Relaxed structures: amorphous Ta86Zn14 oxide

A learned potential made each cell by melting and quenching, and DFT then relaxed it at 0 K.

A cell of the glass, with its volume free (O69Ta26Zn4), relaxed in r2SCAN+rVV10:
99
Lattice="10.9251 0 0 0 10.9251 0 0 0 10.9251" pbc="T T T"
O 6.362 2.012 0.148
O 0.199 7.296 0.071
O 8.614 0.473 0.166
O 2.243 5.561 0.201
O 2.611 9.491 0.157
O 4.694 10.841 0.391
O 8.049 8.65 0.842
O 0.079 9.743 0.944
O 1.905 2.872 0.98
Zn 9.877 4.521 1.101
Ta 7.879 1.961 1.213
O 7.406 4.162 1.34
O 8.984 6.276 1.414
O 5.938 6.388 1.389
O 4.394 3.558 1.627
Ta 3.828 9.793 1.724
O 3.416 7.841 1.925
Zn 1.691 6.405 2.059
O 7.118 0.196 2.177
O 9.569 2.753 2.323
O 0.497 4.765 2.262
O 5.509 8.954 2.379
Ta 0.952 2.936 2.566
Ta 7.564 9.248 2.563
O 0.406 1.055 2.71
Ta 7.512 5.588 2.651
O 2.324 10.213 2.734
Ta 0.409 10.125 2.78
Ta 4.918 7.038 2.853
O 4.646 0.337 3.1
O 0.796 7.977 3.068
O 7.278 2.305 3.158
O 3.381 5.697 3.168
O 9.318 9.6 3.178
O 7.27 7.444 3.313
Ta 4.213 3.937 3.397
O 2.528 3.04 3.595
O 5.772 5.246 3.615
O 8.527 4.713 3.904
Ta 6.144 0.858 3.95
Ta 8.976 2.791 4.258
O 5.238 2.737 4.535
O 7.161 10.13 4.523
O 9.13 0.948 4.632
O 10.829 3.257 4.564
O 4.741 7.649 4.711
O 0.24 9.884 4.716
O 0.566 5.949 4.814
Ta 0.391 7.833 4.929
Ta 9.143 10.113 5.496
O 9.555 8.191 5.61
O 3.49 9.99 5.655
O 7.741 2.87 5.783
O 5.637 0.809 5.948
O 2.297 4.134 6.007
Ta 0.349 4.533 6.092
O 1.786 8.072 6.125
Ta 3.751 8.089 6.216
O 9.521 5.343 6.378
O 10.332 -0.001 6.738
Ta 3.777 0.572 6.708
O 1.95 1.131 6.733
Ta 6.093 2.74 6.706
O 4.059 2.541 6.964
O 3.573 6.297 6.986
O 5.496 4.496 7.052
O 10.618 2.952 7.185
O 7.266 7.078 7.213
O 8.105 10.066 7.2
Ta 3.537 4.49 7.358
Zn 6.658 8.875 7.385
O 4.84 8.635 7.561
O 0.835 5.483 7.692
Ta 0.452 1.1 7.833
Ta 8.58 6.022 7.859
O 4.124 0.095 8.429
O 6.295 1.977 8.379
O 8.352 4.204 8.456
O 9.292 1.325 8.669
O 9.983 6.866 8.845
O 2.547 4.453 9.012
O 0.881 10.578 9.033
O 1.742 7.753 9.12
Ta 9.862 3.202 9.192
Ta 8.478 10.671 9.345
O 0.636 2.3 9.364
O 6.641 10.453 9.449
Ta 1.111 6.006 9.517
O 9.55 9.156 9.71
Ta 5.224 0.983 9.853
O 7.786 6.417 9.887
O 3.796 2.225 9.971
O 4.874 4.688 10.144
O 10.636 4.749 10.164
Ta 1.011 9.159 10.275
Ta 9.148 7.419 10.74
O 9.021 2.895 10.829
Ta 3.363 3.887 10.835
Zn 6.522 5.215 10.765

A cell of the glass, with its volume free (O69Ta26Zn4), relaxed in r2SCAN+rVV10:
99
Lattice="11.1701 0 0 0 11.1701 0 0 0 11.1701" pbc="T T T"
O 1.101 8.014 0.208
Ta 8.739 10.709 0.2
Zn 4.214 10.935 0.164
O 5.227 9.111 0.339
O 8.949 1.403 0.438
O 3.034 5.829 0.496
O 9.579 6.66 0.507
O 2.007 3.367 0.791
O 6.89 6.893 0.78
O 10.363 10.179 1.009
O 3.638 1.157 1.385
Ta 8.953 3.034 1.407
Ta 2.068 7.035 1.448
Ta 6.754 8.678 1.471
O 1.705 10.201 1.522
O 7.72 4.434 1.592
O 7.496 10.588 1.691
O 0.628 5.976 1.975
Ta 2.428 2.226 2.266
O 10.514 3.503 2.295
Ta 9.905 7.194 2.273
O 0.861 1.266 2.452
O 8.445 8.259 2.488
O 8.035 2.063 2.803
Ta 0.307 10.61 2.785
O 5.676 8.297 2.904
O 0.084 8.462 2.909
O 2.849 7.795 3.023
O 9.616 5.796 3.449
O 1.953 3.908 3.474
O 9.822 0.062 3.567
Ta 0.123 4.715 3.611
O 4.297 10.152 3.897
Ta 8.072 0.641 4.064
O 3.059 1.715 4.12
O 1.375 10.153 4.234
O 0.866 6.322 4.501
O 5.16 6.388 4.507
Ta 4.588 8.269 4.466
O 6.097 1.138 4.635
Ta 1.313 8.164 4.573
O 7.644 10.059 4.638
Ta 4.248 0.518 4.944
O 0.087 3.732 5.17
O 6.753 3.777 5.321
O 3.929 4.03 5.358
O 2.942 7.966 5.559
Ta 2.039 3.648 5.679
O 8.423 1.448 5.75
Ta 5.401 5.099 5.821
O 5.772 8.699 5.81
O 0.066 8.544 5.886
O 8.44 7.585 6.049
Ta 7.598 9.213 6.382
O 3.599 10.674 6.393
Ta 6.556 2.281 6.476
O 4.755 1.584 6.67
O 1.849 2.163 6.768
O 1.849 5.007 6.834
O 9.25 10.208 6.995
O 4.358 6.04 7.198
Zn 2.597 6.75 7.242
O 6.63 11.163 7.194
O 6.779 5.817 7.294
O 5.576 3.696 7.571
O 9.559 4.766 7.589
Ta 8.652 6.337 7.626
O 0.791 10.848 7.698
Ta 8.882 0.779 7.824
Ta 0.136 9.032 7.763
O 7.665 2.255 8.026
Ta 4.7 11.165 7.999
O 10.419 1.797 8.134
O 1.662 8.118 8.104
O 10.135 7.487 8.155
O 7.258 8.643 8.224
O 4.651 9.252 8.206
Ta 1.355 1.324 8.494
O 3.211 0.986 8.783
Ta 5.324 5.227 8.786
Zn 10.232 3.663 9.036
O 1.106 3.15 9.304
O 3.619 4.614 9.371
O 8.661 0.024 9.487
O 8.262 6.345 9.472
O 5.384 7.023 9.561
Ta 5.902 8.844 9.571
O 10.887 9.317 9.703
O 5.544 10.967 9.758
O 0.702 5.65 10.059
Zn 10.722 7.223 10.105
O 6.408 4.563 10.22
O 0.854 0.651 10.264
O 2.874 9.929 10.285
Ta 2.032 4.468 10.395
O 9.242 3.979 10.776
O 7.681 9.149 10.787
Ta 1.174 10.037 10.868
Ta 7.829 5.47 11.107

A cell of the glass, with its volume free (O70Ta26Zn5), relaxed in r2SCAN+rVV10:
101
Lattice="10.968 0 0 0 10.968 0 0 0 10.968" pbc="T T T"
O 4.641 0.286 0.031
Ta 6.582 0.806 0.07
O 3.885 5.743 0.172
O 7.243 2.749 0.28
O 0.536 7.215 0.443
O 4.574 2.822 0.457
O 3.999 8.521 0.639
O 10.466 0.315 0.67
Ta 7.358 8.739 0.691
O 7.572 10.517 1.241
Ta 4.954 6.65 1.278
O 2.103 1.465 1.51
O 1.758 9.816 1.63
Zn 10.481 8.171 1.683
Ta 5.899 3.209 1.878
O 6.089 1.258 1.988
O 5.902 5.156 1.956
O 8.581 7.917 2.11
Ta 0.567 0.386 2.19
O 6.223 8.198 2.282
Ta 3.165 8.963 2.45
O 10.502 9.811 2.808
O 7.624 3.27 2.878
O 3.8 7.003 2.89
O 10.547 1.695 3.143
O 4.484 2.983 3.113
O 4.213 10.234 3.103
O 10.115 4.273 3.534
Zn 5.818 0.191 3.637
O 1.469 5.485 3.573
O 10.75 7.47 3.686
Ta 7.578 7.945 3.786
Ta 9.048 2.702 3.935
O 2.056 8.376 4.024
O 1.347 10.864 4.171
O 8.207 1.032 4.397
O 8.557 6.25 4.361
Ta 10.681 5.769 4.494
O 6.902 9.689 4.515
Ta 2.776 6.378 4.58
O 6.206 6.853 4.584
Ta 0.191 9.191 4.616
O 2.354 2.315 4.854
O 9.095 8.802 4.853
Ta 4.205 2.835 4.987
O 5.806 4.041 5.007
O 5.098 1.163 5.212
O 3.461 4.771 5.338
Ta 7.059 5.301 5.382
Ta 0.967 1.239 5.544
O 10.287 10.843 5.55
O 10.424 2.496 5.642
O 8.27 3.634 5.567
Ta 8.324 10.525 5.649
O 1.167 6.333 5.784
O 10.011 5.272 6.271
O 3.32 7.286 6.306
O 0.703 8.779 6.42
O 7.187 0.649 6.806
O 1.71 0.562 7.023
O 4.412 2.712 7.017
Ta 9.664 3.609 7.089
O 6.804 5.806 7.109
O 1.521 3.511 7.348
Zn 3.238 4.47 7.344
O 8.563 9.536 7.309
Ta 1.814 7.485 7.422
Ta 5.489 1.151 7.472
O 4.606 10.595 8.114
O 10.448 2.033 8.201
O 8.131 3.473 8.244
O 4.596 5.265 8.414
Zn 1.455 10.387 8.515
O 1.748 6.023 8.636
O 10.704 7.413 8.568
O 2.587 8.739 8.62
O 10.371 4.501 8.717
O 7.824 7.37 8.714
Ta 9.25 8.59 8.767
Ta 6.097 6.406 8.872
O 4.973 7.931 8.892
O 10.541 10.213 8.995
Ta 0.991 3.196 9.107
O 5.96 1.616 9.19
O 2.964 2.887 9.519
Ta 4.281 9.513 9.753
O 8.208 0.577 9.908
Ta 10.021 0.909 9.884
O 1.099 1.484 10.002
Zn 4.363 4.215 10.033
O 6.685 4.915 9.974
O 2.667 10.68 10.042
Ta 8.408 4.002 10.075
Ta 0.218 6.023 10.07
O 6.265 9.748 10.268
O 9.758 2.738 10.589
O 1.098 4.443 10.608
O 9.349 5.55 10.69
O 9.012 8.711 10.677
Ta 3.035 1.459 10.867
O 6.324 7.18 10.918

A cell of the glass, with its volume free (O69Ta26Zn4), relaxed in r2SCAN+rVV10:
99
Lattice="11.1632 0 0 0 11.1632 0 0 0 11.1632" pbc="T T T"
O 5.86 0.636 0.073
O 0.894 9.62 0.192
O 5.184 6.015 0.391
O 0.058 3.722 0.501
O 2.362 6.867 0.471
O 5.74 3.259 0.79
O 3.181 4.186 0.789
O 1.62 1.071 0.937
Zn 8.409 9.169 1.193
Ta 0.106 10.968 1.155
O 9.234 5.512 1.322
O 5.237 9.35 1.433
O 9.374 2.612 1.518
O 9.377 10.787 1.6
Ta 4.968 4.656 1.758
O 1.014 5.409 1.856
O 2.696 8.805 1.895
O 11.022 8.001 2.303
Ta 10.413 4.292 2.382
Ta 1.528 7.226 2.373
Zn 8.65 1.154 2.614
O 8.286 8.037 2.686
O 3.672 0.603 2.785
O 6.468 5.043 2.837
Ta 4.177 9.966 2.938
O 6.934 1.848 2.991
O 3.739 5.859 2.973
O 0.531 10.726 3.024
O 0.46 3.056 3.3
O 4.446 3.33 3.345
O 8.916 3.93 3.545
Ta 5.279 1.514 3.625
O 10.563 5.81 3.624
O 5.728 10.721 3.694
Ta 9.613 7.48 3.771
O 1.649 7.338 4.212
O 9.617 0.814 4.371
O 3.645 9.066 4.48
Ta 7.536 4.802 4.557
Ta 3.984 5.044 4.655
O 10.136 9.02 4.814
Ta 10.99 10.714 4.809
O 1.56 0.951 4.941
O 8.365 6.455 4.902
Ta 1.104 2.773 5.012
O 2.461 4.044 5.232
O 5.688 4.838 5.317
O 5.511 1.647 5.483
Zn 8.802 2.047 5.637
O 3.67 6.532 5.747
Ta 2.538 8.085 5.798
O 7.893 3.625 5.92
O 1.466 9.811 5.863
O 10.758 3.034 6.087
O 5.802 9.812 6.395
O 10.952 0.272 6.643
O 7.801 0.683 6.813
Ta 1.985 0.251 6.932
O 3.788 0.362 6.887
O 1.178 7.218 6.894
Ta 5.906 0.516 6.989
O 1.791 2.255 7.059
O 3.483 8.771 7.326
Zn 9.432 0.441 7.868
Ta 5.316 8.738 7.875
O 0.121 4.88 7.974
Ta 0.348 3.075 8.055
O 7.268 8.441 8.073
O 5.223 6.779 8.176
O 5.847 1.737 8.43
Ta 0.752 6.642 8.625
O 10.021 2.153 8.675
O 9.993 7.227 8.721
O 1.692 0.236 8.814
O 5.485 10.405 8.826
O 9.519 10.127 8.983
Ta 8.675 8.581 9.29
O 2.182 5.526 9.396
O 1.676 8.205 9.374
O 5.868 4.198 9.471
O 1.404 2.902 9.717
Ta 5.804 5.992 9.769
O 7.586 6.496 9.945
O 9.292 4.317 9.964
O 4.469 8.371 10.085
Ta 5.945 2.339 10.249
O 3.933 2.048 10.255
Ta 2.363 1.151 10.385
O 7.845 2.087 10.422
O 0.123 6.141 10.568
Ta 9.4 6.049 10.748
O 7.269 9.353 10.665
Ta 9.636 2.576 10.793
Ta 5.496 10.036 10.848
O 3.385 10.561 10.797
O 10.634 0.952 10.851
Ta 2.626 8.654 10.896
Ta 1.662 4.822 11.145
O 9.341 8.001 11.082

A cell of the glass, with its volume free (O69Ta26Zn4), relaxed in r2SCAN+rVV10:
99
Lattice="11.1483 0 0 0 11.1483 0 0 0 11.1483" pbc="T T T"
O 2.45 10.842 0.145
O 8.827 1.617 0.247
Ta 4.137 0.535 0.33
Ta 8.846 8.019 0.348
Ta 10.718 1.79 0.473
O 4.54 7.961 0.648
O 5.889 1.638 0.666
O 10.439 3.768 0.698
O 1.551 8.28 0.842
Zn 8.637 4.429 0.962
O 10.828 6.59 1.001
O 10.97 11.048 1.017
Ta 2.708 3.611 1.344
O 2.165 5.745 1.348
O 1.249 2.09 1.519
O 4.515 4.054 1.518
O 4.679 10.455 1.705
O 7.284 3.627 1.961
O 3.663 1.823 2.19
O 8.648 8.481 2.151
Ta 5.736 2.755 2.402
Ta 1.108 7.023 2.662
O 2.772 8.123 2.978
O 2.276 10.719 3.063
O 11.117 8.424 3.163
Ta 3.951 9.556 3.163
O 6.332 1.101 3.346
Ta 1.937 1.366 3.297
O 2.094 3.65 3.251
O 0.016 5.436 3.261
O 5.505 8.384 3.434
O 0.128 1.498 3.834
Ta 9.42 9.049 3.85
O 5.35 3.36 4.127
O 1.853 6.449 4.418
O 7.54 9.785 4.376
O 10.024 10.614 4.598
O 4.449 10.713 4.639
Ta 1.079 4.761 4.696
O 4.928 5.756 4.664
Ta 6.74 0.196 4.919
Ta 5.632 7.395 5.016
O 2.631 1.411 5.071
O 9.313 7.801 5.178
O 8.302 1.177 5.28
O 10.8 3.339 5.403
Ta 10.266 1.258 5.495
Ta 4.541 4.076 5.69
O 2.696 4.275 5.752
O 4.308 8.231 5.935
O 7.074 7.337 6.214
Ta 3.799 0.641 6.364
O 4.667 2.313 6.438
O 0.447 0.262 6.464
O 0.364 5.404 6.517
O 5.705 0.069 6.607
Ta 8.625 8.265 7.024
O 5.55 4.722 7.108
O 2.98 10.129 7.131
O 9.794 2.116 7.214
O 10.425 8.996 7.176
Ta 10.394 3.912 7.288
O 1.725 8.066 7.301
O 7.877 9.863 7.286
O 8.642 4.747 7.445
Ta 0.913 9.8 7.446
Zn 1.647 6.151 7.829
Ta 3.743 8.309 7.842
O 3.72 6.422 7.925
O 2.846 1.261 8.041
O 0.784 3.386 8.228
Zn 6.415 10.606 8.383
O 3.273 3.869 8.526
O 5.416 8.852 8.504
O 8.772 7.342 8.669
Ta 4.889 4.842 8.96
O 7.297 1.027 9.059
Ta 8.259 5.524 9.148
Ta 2.162 2.535 9.203
O 6.46 5.978 9.213
O 0.847 10.188 9.24
O 10.318 5.095 9.318
O 5.704 3.321 9.694
O 3.031 8.425 9.678
O 1.442 6.381 9.815
O 0.435 1.645 10.045
O 8.147 3.82 10.129
O 5.03 10.896 10.093
Ta 7.175 2.169 10.413
O 4.024 5.641 10.473
Zn 5.573 8.937 10.526
O 10.312 8.865 10.734
O 1.665 3.961 10.834
O 7.449 8.91 10.789
O 3.285 2.233 10.862
Ta 0.256 5.334 10.868
O 8.461 6.163 11.134
Ta 3.063 7.145 11.101
Ta 0.824 9.829 11.134

A cell of the glass, with its volume free (O69Ta26Zn4), relaxed in r2SCAN+rVV10:
99
Lattice="11.2139 0 0 0 11.2139 0 0 0 11.2139" pbc="T T T"
Ta 8.56 9.503 0.026
Ta 1.747 10.745 0.021
Ta 2.189 3.812 0.077
Ta 8.249 1.472 0.184
O 5.183 4.656 0.195
O 2.419 5.567 0.171
O 4.626 1.764 0.304
O 7.235 5.948 0.31
O 1.942 1.471 0.514
O 9.428 7.832 0.54
O 6.893 9.016 0.482
Ta 4.807 9.397 0.491
O 6.928 2.965 0.684
Ta 9.121 6.046 1.114
O 9.009 11.016 1.138
O 0.665 3.647 1.3
O 3.399 10.785 1.272
O 0.635 10.447 1.501
O 9.012 2.42 1.702
Ta 3.468 1.464 1.819
O 3.249 3.415 1.752
O 1.851 7.689 1.845
Ta 6.324 4.77 1.881
O 10.615 6.009 2.3
O 5.24 9.502 2.412
Ta 10.602 2.928 2.474
O 8.015 5.413 2.554
O 5.003 5.79 2.605
O 5.059 0.995 2.873
O 11.104 1.271 2.958
Zn 3.404 4.875 3.144
Ta 0.761 7.124 3.142
O 10.657 8.588 3.077
Ta 10.753 10.481 3.154
O 6.103 3.523 3.325
O 2.44 1.251 3.492
O 1.739 5.524 3.807
Ta 4.997 10.595 3.936
O 9.012 10.765 3.909
O 10.155 3.7 4.095
O 3.655 3.402 4.584
O 3.437 9.849 4.611
O 0.618 10.488 4.616
O 1.281 7.908 4.883
O 7.151 1.655 5.006
Ta 5.626 2.715 4.954
O 6.49 10.281 4.965
Ta 2.584 1.925 5.229
O 4.536 1.131 5.338
O 0.992 2.918 5.524
Ta 8.143 0.018 5.553
Zn 1.516 5.048 5.648
O 9.679 1.248 5.811
Ta 1.931 9.427 5.797
Ta 10.219 2.999 5.935
O 8.595 3.995 6.243
O 10.882 5.233 6.245
O 2.314 0.307 6.438
O 5.445 3.81 6.5
O 7.847 6.901 6.52
O 8.663 9.648 6.547
O 2.818 5.236 7.04
Ta 9.21 5.656 6.989
O 2.969 8.524 7.001
O 3.129 2.599 7.213
O 0.544 9.534 7.298
O 7.408 0.604 7.354
O 10.555 2.896 7.846
O 9.965 7.384 7.812
Ta 8.076 8.359 7.825
O 4.702 10.744 7.829
Ta 4.162 4.21 7.924
Ta 3.38 0.785 8.037
Zn 2.802 7.024 8.069
O 6.731 9.487 8.412
O 9.168 4.967 8.736
Ta 6.367 0.154 8.8
O 4.992 1.759 8.775
O 4.27 6.062 8.836
Ta 11.173 8.662 8.786
O 5.924 4.37 9.027
O 7.106 7.038 9.07
O 1.258 7.414 9.291
O 9.208 9.013 9.389
O 2.317 0.337 9.453
Ta 10.288 3.643 9.567
O 3.526 3.522 9.748
O 7.1 1.909 9.796
O 0.872 3.884 9.831
Ta 5.826 6.19 10.081
O 0.302 9.924 10.18
O 7.878 11.039 10.204
O 9.729 2.021 10.411
Ta 5.54 2.946 10.415
O 5.313 10.66 10.51
O 2.909 9.179 10.868
O 4.853 7.562 11.015
Zn 2.241 7.406 11.135
O 9.736 4.703 11.204
